Relaxed structures from a DFT study of the CsCl-type RuSi(110) / 7 atomic planes of Ta-terminated rock-salt TaN(111) / CsCl-type RuSi(110) junction

They can include metastable forms and reference structures, such as a clean host or a free molecule. Learned potentials proposed many of the starting structures, and made any amorphous part.

One of the parted halves (40 Ru and 40 Si atoms), relaxed in r2SCAN with the first 32 atoms held:
80
Lattice="8.2359 0 0 0.1958 11.5011 0 0 0 42" pbc="T T F"
Ru 3.115 0.119 33.157
Ru 7.233 0.119 33.157
Si 1.08 1.557 33.157
Si 5.198 1.557 33.157
Ru 3.164 2.994 33.157
Ru 7.282 2.994 33.157
Si 1.129 4.432 33.157
Si 5.247 4.432 33.157
Ru 3.213 5.87 33.157
Ru 7.331 5.87 33.157
Si 1.178 7.307 33.157
Si 5.296 7.307 33.157
Ru 3.262 8.745 33.157
Ru 7.38 8.745 33.157
Si 1.227 10.182 33.157
Si 5.345 10.182 33.157
Ru 1.056 0.119 35.228
Ru 5.174 0.119 35.228
Si 3.139 1.557 35.228
Si 7.257 1.557 35.228
Ru 1.105 2.994 35.228
Ru 5.223 2.994 35.228
Si 3.188 4.432 35.228
Si 7.306 4.432 35.228
Ru 1.154 5.87 35.228
Ru 5.272 5.87 35.228
Si 3.237 7.307 35.228
Si 7.355 7.307 35.228
Ru 1.203 8.745 35.228
Ru 5.321 8.745 35.228
Si 3.286 10.182 35.228
Si 7.404 10.182 35.228
Si 3.14 1.55 26.889
Si 7.258 1.555 26.89
Si 3.189 4.433 26.889
Si 7.306 4.428 26.891
Si 3.238 7.306 26.889
Si 7.357 7.31 26.89
Si 3.288 10.181 26.89
Si 7.405 10.179 26.889
Ru 1.057 0.116 27.035
Ru 5.177 0.116 27.035
Ru 1.106 2.992 27.034
Ru 5.22 2.991 27.034
Ru 1.153 5.868 27.034
Ru 5.274 5.868 27.035
Ru 1.205 8.744 27.034
Ru 5.32 8.743 27.036
Si 1.082 1.555 28.968
Si 5.199 1.555 28.969
Si 1.13 4.43 28.967
Si 5.247 4.43 28.968
Si 1.179 7.305 28.968
Si 5.297 7.306 28.969
Si 1.228 10.181 28.969
Si 5.347 10.181 28.97
Ru 3.117 0.117 29.073
Ru 7.234 0.118 29.073
Ru 3.164 2.992 29.072
Ru 7.282 2.994 29.071
Ru 3.212 5.868 29.071
Ru 7.332 5.869 29.072
Ru 3.262 8.743 29.073
Ru 7.381 8.744 29.072
Ru 1.057 0.119 31.107
Ru 5.175 0.118 31.107
Si 3.14 1.556 31.086
Si 7.258 1.556 31.087
Ru 1.104 2.994 31.106
Ru 5.223 2.994 31.106
Si 3.188 4.431 31.086
Si 7.306 4.432 31.086
Ru 1.155 5.869 31.107
Ru 5.271 5.869 31.106
Si 3.237 7.307 31.086
Si 7.355 7.307 31.087
Ru 1.202 8.745 31.107
Ru 5.322 8.744 31.107
Si 3.287 10.181 31.087
Si 7.405 10.183 31.087
